Relaxed structures from a DFT study of La on Hf's site in a stack of monoclinic HfO2(010) between W(110) electrodes with 5.6 more O per nm²

They can include metastable forms and reference structures, such as a clean host or a free molecule. Learned potentials proposed many of the starting structures, and made any amorphous part.

A periodic cell (Hf55LaO124W75), relaxed in r2SCAN:
255
Lattice="10.59 0 0 -1.6816 10.0883 0 -0.566 0.2273 30.3975" pbc="T T T"
W 2.411 0.869 0.025
W 2.565 3.49 0.047
W 5.548 6.836 0.019
W 10.368 0.077 0.123
W 0.133 5.482 0.078
W 2.958 8.803 0.064
W 6.27 0.436 2.145
W 6.523 3.12 2.146
W 6.758 5.815 2.141
W 8.969 1.106 2.193
W 1.09 1.789 2.244
W 3.834 2.448 2.213
W 9.217 3.788 2.185
W 1.323 4.456 2.225
W 4.052 5.136 2.198
W 9.443 6.497 2.18
W 1.559 7.146 2.224
W 4.311 7.839 2.154
W 7.015 8.505 2.16
W -0.861 9.173 2.223
W 1.864 9.84 2.179
W 10.16 0.083 4.425
W 2.291 0.763 4.434
W 5.018 1.433 4.388
W 7.717 2.099 4.429
W -0.177 2.775 4.429
W 2.561 3.449 4.43
W 5.277 4.117 4.419
W 7.965 4.785 4.422
W 0.076 5.46 4.443
W 2.814 6.136 4.394
W 5.518 6.805 4.404
W 8.214 7.478 4.423
W 0.349 8.158 4.402
W 3.078 8.831 4.413
W 5.782 9.5 4.413
W 1.036 1.732 6.627
W 3.77 2.427 6.639
W 1.278 4.431 6.604
W 1.563 7.142 6.601
W 4.284 7.807 6.632
W -0.903 9.15 6.647
W 1.879 9.837 6.602
W 6.24 0.395 6.678
W 8.947 1.082 6.687
W 6.462 3.102 6.665
W 9.173 3.77 6.713
W 4.029 5.11 6.652
W 6.721 5.786 6.661
W -1.18 6.436 6.665
W 6.982 8.469 6.676
W 0.381 8.178 8.634
W 2.47 3.369 8.735
W 2.608 6.111 8.745
W 4.997 1.417 8.815
W 5.4 6.807 8.792
W 2.354 0.698 8.904
W 7.653 2.099 8.867
W -0.119 2.755 8.902
W 7.76 4.781 8.86
W 0.054 5.41 8.875
W 5.768 9.551 8.854
W 8.494 10.096 8.861
W 5.033 4.202 9.019
W 8.199 7.395 9.008
W 3.014 8.755 9.002
O -0.431 7.069 10.184
O 4.935 8.248 10.191
O -0.39 1.279 10.495
O 7.823 3.423 10.511
O 3.488 3.697 10.536
O 7.687 0.738 10.618
O -0.326 4.259 10.573
O 7.811 6.063 10.601
O 7.843 8.669 10.644
O 5.175 5.655 10.678
O 2.492 0.683 10.808
O 2.21 5.999 10.758
O 5.066 1.37 10.863
O 2.461 8.598 10.939
Hf 6.26 7.217 11.624
La 1.349 2.54 11.683
Hf 0.969 7.32 11.745
Hf 6.719 2.143 11.768
Hf 8.748 4.837 12.007
Hf 3.535 5.148 12.079
Hf 7.705 10.136 12.069
Hf 4.051 0.134 12.168
O 6.107 8.95 12.744
O 0.744 8.986 12.825
O 7.142 3.869 12.882
O -0.458 6.244 12.956
O 2.026 4.135 13.084
O 4.861 6.436 13.111
O 0.16 1.195 13.22
O 8.154 1.363 13.172
O 7.48 6.328 13.157
O 5.569 1.32 13.283
O 2.167 6.548 13.255
O 2.89 1.364 13.376
O -0.773 3.739 13.356
O 4.51 3.848 13.386
O 8.688 8.896 13.465
O 3.397 9.011 13.591
Hf 6.039 4.977 14.218
Hf 5.115 9.99 14.238
Hf 0.722 5.011 14.269
Hf -0.21 10.035 14.266
Hf 9.507 2.188 14.7
Hf 4.215 2.252 14.723
Hf 3.388 7.312 14.723
Hf 8.664 7.268 14.655
O -0.207 8.28 15.338
O 0.596 3.264 15.399
O 5.92 3.306 15.419
O 5.118 8.312 15.378
O 8.059 0.814 15.713
O 7.242 5.872 15.715
O 0.1 0.808 15.822
O 2.739 0.803 15.803
O 5.404 0.836 15.836
O -0.722 5.85 15.752
O 1.939 5.882 15.752
O 4.593 5.855 15.775
O 3.24 3.293 16.142
O 8.542 3.284 16.11
O 7.742 8.296 16.147
O 2.437 8.313 16.198
Hf 6.831 2.192 16.842
Hf 0.694 7.246 16.848
Hf 6.006 7.218 16.843
Hf 1.527 2.194 16.858
Hf 3.283 5.004 17.266
Hf 8.576 4.987 17.254
Hf 7.72 10.018 17.276
Hf 2.423 10.054 17.281
O 0.678 8.972 17.948
O 5.985 8.963 17.936
O 1.557 3.931 17.954
O 6.856 3.923 17.957
O 0.234 1.311 18.324
O 5.538 1.329 18.333
O -0.604 6.359 18.294
O 4.699 6.367 18.308
O 2.878 1.333 18.406
O 8.18 1.316 18.383
O 2.047 6.377 18.381
O 7.347 6.364 18.378
O 4.184 3.917 18.743
O 9.474 3.905 18.728
O 3.32 8.98 18.779
O 8.606 8.964 18.773
Hf 0.602 4.953 19.41
Hf 5.901 4.953 19.419
Hf -0.239 10.008 19.428
Hf 5.06 10.008 19.42
Hf 4.146 2.188 19.868
Hf 9.437 2.188 19.869
Hf 3.304 7.241 19.859
Hf 8.596 7.233 19.868
O 0.567 3.223 20.523
O 5.863 3.237 20.548
O -0.263 8.272 20.526
O 5.044 8.28 20.531
O 2.708 0.765 20.898
O 8.001 0.774 20.911
O 1.859 5.833 20.872
O 7.152 5.843 20.893
O 0.05 0.787 21.007
O 5.355 0.791 20.999
O -0.786 5.825 20.961
O 4.513 5.84 20.97
O 3.18 3.224 21.306
O 8.479 3.229 21.317
O 2.374 8.268 21.349
O 7.68 8.268 21.375
Hf 1.47 2.143 22.018
Hf 6.767 2.153 22.029
Hf 0.637 7.193 22.001
Hf 5.933 7.218 22.019
Hf 3.208 4.96 22.404
Hf 8.5 4.967 22.432
Hf 2.386 10 22.449
Hf 7.658 10 22.473
O 1.48 3.884 23.079
O 6.777 3.883 23.124
O 0.631 8.919 23.138
O 5.918 8.935 23.159
O 2.822 1.287 23.493
O 5.476 1.278 23.537
O 1.994 6.343 23.497
O -0.675 6.359 23.473
O 4.639 6.36 23.49
O 0.17 1.25 23.552
O 8.105 1.28 23.561
O 7.284 6.342 23.561
O 4.128 3.898 23.846
O 9.396 3.868 23.854
O 3.272 8.924 23.948
O 8.518 8.924 24.002
Hf 0.539 4.935 24.524
Hf 5.846 4.954 24.553
Hf -0.315 9.905 24.576
Hf 4.97 9.939 24.638
Hf 3.999 2.196 25.003
Hf 3.274 7.167 25.04
Hf 9.299 2.179 25.05
Hf 8.535 7.189 25.115
O 0.4 3.231 25.638
O 5.626 3.328 25.765
O -0.383 8.275 25.849
O 1.87 5.764 25.945
O 4.937 8.258 25.857
O 2.532 0.792 25.959
O 7.818 0.793 26.094
O -0.795 5.774 26.057
O 4.5 5.802 26.13
O 7.149 5.774 26.053
O 5.162 0.9 26.303
O 2.941 3.227 26.336
O 8.194 3.264 26.33
O 2.252 8.306 26.399
O -0.2 0.869 26.484
O 7.478 8.269 26.574
Hf 0.746 7.001 27.138
Hf 6.566 2.323 27.217
Hf 5.948 6.96 27.211
Hf 1.224 2.329 27.259
Hf 2.012 9.996 27.432
Hf 7.355 9.983 27.627
Hf 3.444 4.72 27.674
Hf 8.817 4.76 27.676
O -0.565 3.143 28.266
O 2.281 1.028 28.447
O 2.371 6.338 28.403
O 1.863 3.786 28.476
O -0.304 5.955 28.483
O 7.429 0.992 28.62
O 4.734 3.02 28.561
O 7.61 6.299 28.613
O 0.96 8.56 28.62
O 7.253 3.682 28.676
O 5.008 5.757 28.685
O 5.874 8.339 28.846
O -1.898 9.009 28.991
O 3.35 10.184 29.038
W -0.618 2.963 30.243
W 4.503 1.739 30.332
W 4.729 4.347 30.347
W 7.493 5.009 30.338
W 7.715 7.656 30.27
W -0.227 8.439 30.305
W 5.281 9.795 30.279
W 7.34 2.319 30.363
W 2.291 6.387 30.387

A periodic cell (Hf55LaO124W75), relaxed in r2SCAN:
255
Lattice="10.59 0 0 -1.6816 10.0883 0 -0.566 0.2273 30.3975" pbc="T T T"
W 2.522 0.896 0.036
W 10.471 0.08 0.121
W 2.674 3.516 0.059
W 0.271 5.505 0.082
W 3.07 8.832 0.061
W 6.411 0.464 2.136
W 4.46 7.87 2.138
W 9.113 1.137 2.21
W 3.972 2.479 2.218
W 6.668 3.15 2.156
W 9.365 3.816 2.201
W 1.465 4.489 2.238
W 4.2 5.171 2.185
W 6.9 5.841 2.159
W -0.996 6.524 2.196
W 1.706 7.171 2.238
W 7.165 8.531 2.175
W -0.713 9.206 2.241
W 2.003 9.866 2.191
W 1.227 1.815 2.253
W 2.443 0.794 4.436
W 5.179 1.468 4.384
W 7.878 2.131 4.428
W -0.018 2.814 4.444
W 2.718 3.484 4.422
W 5.438 4.149 4.404
W 8.142 4.83 4.438
W 2.975 6.175 4.401
W 5.681 6.837 4.41
W 8.39 7.514 4.437
W 0.505 8.188 4.441
W 3.232 8.869 4.407
W 5.936 9.527 4.419
W 10.321 0.116 4.45
W 0.245 5.494 4.478
W 1.22 1.788 6.632
W 3.931 2.451 6.602
W 1.472 4.483 6.642
W 4.2 5.135 6.625
W 6.93 5.817 6.648
W 4.455 7.833 6.648
W 2.044 9.87 6.615
W 6.399 0.428 6.667
W 9.101 1.114 6.708
W 6.663 3.143 6.652
W 9.355 3.809 6.724
W -0.984 6.487 6.746
W 1.763 7.181 6.664
W 7.17 8.518 6.681
W -0.723 9.174 6.68
W 0.623 8.241 8.739
W 5.153 1.524 8.8
W 2.697 3.381 8.843
W 5.346 4.175 8.758
W 2.928 6.052 8.838
W 5.62 6.886 8.769
W 5.837 9.574 8.849
W 10.352 0.109 8.886
W 2.414 0.766 8.854
W 7.744 2.098 8.947
W -0.023 2.856 8.851
W 0.402 5.486 8.942
W 3.198 8.779 8.946
W 8.039 4.782 8.983
W 8.247 7.464 9.002
O -0.45 7.126 10.106
O 4.916 8.281 10.202
O -0.66 4.397 10.318
O 10.027 1.444 10.415
O 4.79 5.699 10.399
O 8.147 8.892 10.52
O 7.674 0.686 10.633
O 7.789 3.379 10.635
O 1.846 5.864 10.678
O 7.739 6.161 10.685
O 2.083 8.528 10.735
O 2.418 0.692 10.788
O 5.029 1.109 10.808
O 3.123 3.528 10.799
Hf 6.563 2.081 11.699
La 1.19 2.464 11.679
Hf 6.025 7.121 11.652
Hf 0.754 7.268 11.8
Hf 7.595 10.108 12.034
Hf 8.504 4.803 12.074
Hf 3.278 5.038 12.091
Hf 2.204 10.161 12.127
O 6.029 8.879 12.671
O 0.605 8.942 12.841
O 6.868 3.831 12.864
O -0.643 6.202 12.987
O 4.702 6.343 13.023
O 1.785 4.094 13.101
O 0 1.14 13.229
O 7.986 1.312 13.167
O 7.296 6.262 13.207
O 2.032 6.506 13.223
O 5.395 1.295 13.256
O 2.745 1.296 13.365
O 9.616 3.699 13.362
O 4.261 3.848 13.469
O 8.549 8.843 13.467
O 3.308 8.93 13.482
Hf 4.975 9.969 14.197
Hf 5.851 4.927 14.259
Hf 0.529 4.963 14.316
Hf -0.359 9.993 14.284
Hf 9.346 2.128 14.703
Hf 4.061 2.187 14.721
Hf 8.509 7.231 14.668
Hf 3.242 7.285 14.706
O -0.345 8.238 15.346
O 5 8.266 15.317
O 0.432 3.22 15.411
O 5.768 3.251 15.428
O 7.928 0.77 15.7
O 7.086 5.83 15.737
O 1.791 5.854 15.74
O -0.029 0.767 15.826
O 2.611 0.771 15.801
O 5.288 0.768 15.807
O -0.876 5.819 15.771
O 4.437 5.839 15.754
O 8.402 3.249 16.105
O 3.104 3.256 16.144
O 2.311 8.293 16.163
O 7.611 8.265 16.156
Hf 6.711 2.153 16.84
Hf 5.876 7.201 16.839
Hf 1.405 2.166 16.867
Hf 0.57 7.218 16.858
Hf 8.446 4.949 17.274
Hf 3.161 4.966 17.27
Hf 2.314 10.022 17.286
Hf 7.608 9.984 17.292
O 0.578 8.946 17.947
O 5.865 8.943 17.924
O 1.44 3.909 17.951
O 6.74 3.886 17.959
O 0.131 1.284 18.33
O 5.429 1.299 18.318
O -0.713 6.333 18.301
O 4.59 6.337 18.293
O 2.776 1.309 18.402
O 8.077 1.291 18.382
O 7.234 6.343 18.382
O 1.942 6.356 18.373
O 4.081 3.896 18.741
O 9.372 3.88 18.734
O 8.509 8.938 18.775
O 3.225 8.952 18.768
Hf 0.506 4.937 19.427
Hf 5.805 4.939 19.429
Hf -0.33 9.99 19.443
Hf 4.965 9.994 19.433
Hf 4.059 2.167 19.868
Hf 9.353 2.162 19.876
Hf 3.219 7.217 19.858
Hf 8.512 7.205 19.874
O 0.49 3.203 20.523
O 5.784 3.217 20.544
O -0.34 8.251 20.524
O 4.968 8.259 20.52
O 2.636 0.752 20.895
O 7.93 0.76 20.909
O 1.789 5.82 20.865
O 7.082 5.826 20.893
O -0.019 0.77 21.01
O 5.284 0.774 20.987
O -0.855 5.809 20.965
O 4.441 5.825 20.96
O 3.116 3.211 21.306
O 8.419 3.215 21.325
O 2.309 8.26 21.343
O 7.619 8.258 21.376
Hf 1.41 2.134 22.026
Hf 6.709 2.147 22.031
Hf 0.58 7.189 22.008
Hf 5.878 7.216 22.02
Hf 3.158 4.945 22.413
Hf 8.451 4.949 22.451
Hf 2.334 9.988 22.46
Hf 7.608 9.986 22.493
O 1.431 3.88 23.075
O 6.73 3.878 23.122
O 0.583 8.919 23.141
O 5.871 8.937 23.148
O 2.782 1.29 23.492
O 5.434 1.277 23.525
O -0.712 6.349 23.477
O 1.958 6.341 23.487
O 4.602 6.35 23.48
O 0.129 1.247 23.558
O 8.066 1.28 23.573
O 7.247 6.341 23.559
O 4.093 3.899 23.852
O 9.358 3.864 23.873
O 3.243 8.927 23.94
O 8.489 8.921 24.008
Hf 0.512 4.934 24.538
Hf 5.823 4.963 24.567
Hf -0.343 9.914 24.6
Hf 4.947 9.955 24.655
Hf 3.99 2.194 25.002
Hf 3.264 7.168 25.029
Hf 9.287 2.165 25.073
Hf 8.526 7.18 25.118
O 0.398 3.225 25.642
O 5.632 3.324 25.76
O 4.949 8.246 25.805
O -0.379 8.271 25.845
O 1.862 5.774 25.932
O 2.551 0.787 25.955
O 7.832 0.779 26.107
O -0.794 5.782 26.068
O 4.499 5.81 26.131
O 7.15 5.774 26.051
O 5.188 0.898 26.282
O 2.952 3.23 26.347
O 8.208 3.266 26.365
O 2.272 8.316 26.394
O -0.182 0.862 26.488
O 7.503 8.266 26.578
Hf 0.773 7.015 27.139
Hf 6.578 2.341 27.24
Hf 5.957 6.992 27.209
Hf 1.235 2.339 27.277
Hf 2.045 10.01 27.436
Hf 3.498 4.713 27.687
Hf 8.848 4.777 27.699
Hf 7.372 9.963 27.661
O -0.517 3.163 28.282
O 2.313 1.041 28.444
O 2.44 6.349 28.396
O 1.92 3.789 28.493
O -0.23 5.932 28.484
O 7.497 1.048 28.635
O 4.803 3.036 28.551
O 7.663 6.337 28.642
O 1.029 8.568 28.615
O 7.304 3.704 28.707
O 5.071 5.767 28.686
O 5.772 8.44 28.705
O -1.806 9.014 29.01
O 3.394 10.239 29.022
W 4.618 1.762 30.348
W -0.521 2.98 30.264
W 4.843 4.381 30.348
W -0.096 8.469 30.329
W 5.443 9.804 30.277
W 7.455 2.344 30.372
W 7.598 5.034 30.369
W 2.399 6.413 30.382
W 5.122 7.104 30.394
W 7.875 7.662 30.351

A periodic cell (Hf55LaO124W75), relaxed in r2SCAN:
255
Lattice="10.59 0 0 -1.6816 10.0883 0 -0.566 0.2273 30.3975" pbc="T T T"
W 2.398 0.878 0.023
W 2.546 3.498 0.045
W 5.541 6.848 0.009
W 10.349 0.079 0.12
W 0.123 5.485 0.078
W 2.947 8.814 0.065
W 6.259 0.45 2.139
W 6.744 5.828 2.143
W 8.955 1.12 2.194
W 1.071 1.802 2.238
W 3.821 2.461 2.209
W 6.511 3.134 2.152
W 9.201 3.797 2.185
W 1.311 4.473 2.225
W 4.041 5.149 2.196
W 9.429 6.51 2.182
W 1.546 7.157 2.223
W 4.301 7.854 2.151
W 7.001 8.517 2.162
W -0.876 9.187 2.223
W 1.848 9.854 2.178
W 10.141 0.094 4.432
W 2.273 0.777 4.426
W 5.004 1.448 4.39
W 7.703 2.113 4.433
W -0.198 2.796 4.423
W 2.542 3.464 4.426
W 5.264 4.137 4.408
W 7.952 4.803 4.436
W 0.054 5.473 4.445
W 2.797 6.155 4.397
W 5.505 6.822 4.41
W 8.195 7.49 4.425
W 0.328 8.173 4.408
W 3.068 8.847 4.397
W 5.766 9.516 4.415
W 1.009 1.751 6.62
W 3.78 2.471 6.605
W 1.265 4.448 6.597
W 4.016 5.134 6.65
W 1.541 7.156 6.587
W 4.263 7.833 6.63
W 1.853 9.841 6.601
W 6.215 0.417 6.682
W 8.928 1.098 6.692
W 6.442 3.115 6.679
W 9.162 3.776 6.732
W 6.695 5.796 6.657
W 9.395 6.456 6.7
W 6.966 8.49 6.694
W -0.94 9.136 6.663
W 2.323 0.793 8.656
W 2.467 3.375 8.744
W 2.586 6.138 8.723
W 0.327 8.196 8.714
W 5.367 6.833 8.81
W 4.944 1.448 8.872
W 7.633 2.075 8.868
W -0.119 2.767 8.934
W 7.721 4.771 8.874
W 0.064 5.438 8.883
W 5.729 9.569 8.863
W 8.479 10.11 8.941
W 5.034 4.211 9.019
W 8.089 7.373 9.014
W 2.991 8.798 8.955
O -0.256 9.719 10.029
O -0.483 7.009 10.198
O 4.866 8.274 10.199
O 7.97 3.383 10.505
O 3.481 3.731 10.548
O 10.163 1.383 10.551
O -0.263 4.274 10.579
O 7.777 6.046 10.612
O 7.799 8.681 10.648
O 7.646 0.72 10.659
O 5.144 5.694 10.687
O 2.246 6.094 10.757
O 4.905 1.289 10.923
O 2.324 8.689 10.865
Hf 6.619 2.173 11.65
La 1.52 2.388 11.607
Hf 6.258 7.227 11.626
Hf 0.92 7.308 11.728
Hf 8.745 4.798 11.973
Hf 9.381 0.092 12.072
Hf 3.508 5.168 12.067
Hf 2.511 10.066 12.308
O 7.036 3.887 12.767
O 0.773 9.006 12.808
O 6.129 8.955 12.766
O 1.896 4.131 12.908
O -0.465 6.257 12.951
O 4.858 6.429 13.128
O 0.208 1.227 13.207
O 8.181 1.388 13.19
O 7.478 6.323 13.155
O 2.958 1.315 13.286
O 5.627 1.291 13.288
O 2.159 6.545 13.267
O 4.425 3.867 13.439
O 9.705 3.803 13.452
O 8.699 8.916 13.47
O 3.49 8.943 13.608
Hf 0.72 5.001 14.242
Hf 6.047 4.965 14.199
Hf -0.211 10.028 14.269
Hf 5.193 10 14.265
Hf 8.676 7.253 14.634
Hf 4.247 2.239 14.717
Hf 9.523 2.186 14.695
Hf 3.426 7.243 14.75
O -0.182 8.266 15.312
O 0.659 3.24 15.353
O 5.968 3.271 15.377
O 5.143 8.293 15.397
O 8.097 0.801 15.731
O -0.7 5.843 15.745
O 1.963 5.847 15.742
O 7.26 5.852 15.702
O 0.132 0.792 15.821
O 2.773 0.803 15.754
O 5.437 0.816 15.836
O 4.619 5.823 15.79
O 8.585 3.257 16.143
O 7.773 8.28 16.148
O 3.288 3.265 16.159
O 2.457 8.294 16.181
Hf 1.552 2.182 16.847
Hf 0.712 7.23 16.832
Hf 6.037 7.204 16.85
Hf 6.853 2.185 16.852
Hf 8.596 4.981 17.248
Hf 3.3 4.982 17.276
Hf 2.447 10.035 17.271
Hf 7.748 10.005 17.281
O 1.56 3.919 17.938
O 6.854 3.922 17.939
O 6.016 8.949 17.945
O 0.69 8.964 17.923
O 0.254 1.302 18.319
O 5.556 1.318 18.331
O -0.585 6.35 18.285
O 4.716 6.355 18.309
O 2.901 1.316 18.387
O 8.198 1.306 18.385
O 2.062 6.365 18.373
O 7.369 6.351 18.38
O 9.477 3.904 18.739
O 4.19 3.907 18.756
O 3.337 8.967 18.767
O 8.628 8.952 18.775
Hf 0.614 4.944 19.406
Hf 5.916 4.944 19.424
Hf -0.22 9.996 19.42
Hf 5.079 9.997 19.421
Hf 4.16 2.173 19.867
Hf 9.452 2.181 19.871
Hf 3.319 7.229 19.857
Hf 8.614 7.222 19.871
O 0.586 3.213 20.513
O 5.881 3.222 20.54
O -0.241 8.259 20.516
O 5.056 8.27 20.529
O 2.723 0.757 20.887
O 8.015 0.765 20.91
O 1.874 5.823 20.864
O 7.166 5.833 20.894
O 0.066 0.776 21.003
O 5.37 0.778 20.996
O -0.771 5.814 20.958
O 4.527 5.829 20.968
O 3.198 3.21 21.308
O 8.497 3.217 21.323
O 2.389 8.259 21.345
O 7.695 8.259 21.373
Hf 1.482 2.134 22.017
Hf 6.779 2.143 22.032
Hf 0.65 7.182 22.001
Hf 5.945 7.21 22.021
Hf 3.218 4.95 22.403
Hf 8.511 4.959 22.435
Hf 2.397 9.992 22.446
Hf 7.669 9.994 22.471
O 1.484 3.876 23.072
O 6.782 3.878 23.12
O 0.639 8.911 23.129
O 5.926 8.93 23.153
O 0.177 1.241 23.55
O 2.83 1.277 23.488
O 5.482 1.271 23.532
O -0.665 6.349 23.468
O 2.003 6.334 23.494
O 4.647 6.353 23.487
O 8.114 1.272 23.562
O 7.292 6.336 23.561
O 4.13 3.893 23.848
O 9.4 3.861 23.859
O 3.277 8.918 23.944
O 8.524 8.916 23.999
Hf 0.544 4.924 24.525
Hf 5.852 4.949 24.555
Hf -0.307 9.896 24.57
Hf 4.976 9.933 24.635
Hf 3.997 2.191 25.007
Hf 3.278 7.162 25.039
Hf 9.3 2.17 25.059
Hf 8.538 7.185 25.119
O 0.406 3.219 25.635
O 5.625 3.323 25.76
O -0.378 8.269 25.845
O 4.942 8.25 25.841
O 1.874 5.757 25.945
O 2.528 0.785 25.955
O 7.811 0.789 26.096
O -0.79 5.769 26.055
O 4.504 5.796 26.128
O 7.155 5.767 26.056
O 5.159 0.898 26.303
O 2.94 3.218 26.341
O 8.193 3.261 26.331
O 2.256 8.301 26.397
O -0.213 0.869 26.5
O 7.481 8.265 26.572
Hf 0.748 6.996 27.139
Hf 6.563 2.326 27.218
Hf 5.946 6.962 27.213
Hf 1.209 2.327 27.273
Hf 2.008 9.992 27.429
Hf 7.336 9.974 27.638
Hf 3.441 4.718 27.671
Hf 8.805 4.77 27.675
O -0.575 3.155 28.266
O 2.282 1.032 28.447
O 2.368 6.34 28.403
O 1.854 3.796 28.473
O -0.314 5.962 28.483
O 7.417 1.005 28.623
O 4.725 3.034 28.563
O 7.596 6.311 28.616
O 0.953 8.561 28.616
O 7.243 3.692 28.673
O 4.999 5.765 28.685
O 5.821 8.364 28.805
O -1.905 9.01 28.997
O 3.333 10.197 29.041
W -0.632 2.975 30.244
W 4.489 1.754 30.335
W 7.48 5.018 30.339
W 7.717 7.661 30.288
W -0.233 8.45 30.307
W 5.281 9.805 30.278
W 7.321 2.331 30.363
W 4.719 4.364 30.352
W 2.283 6.398 30.387
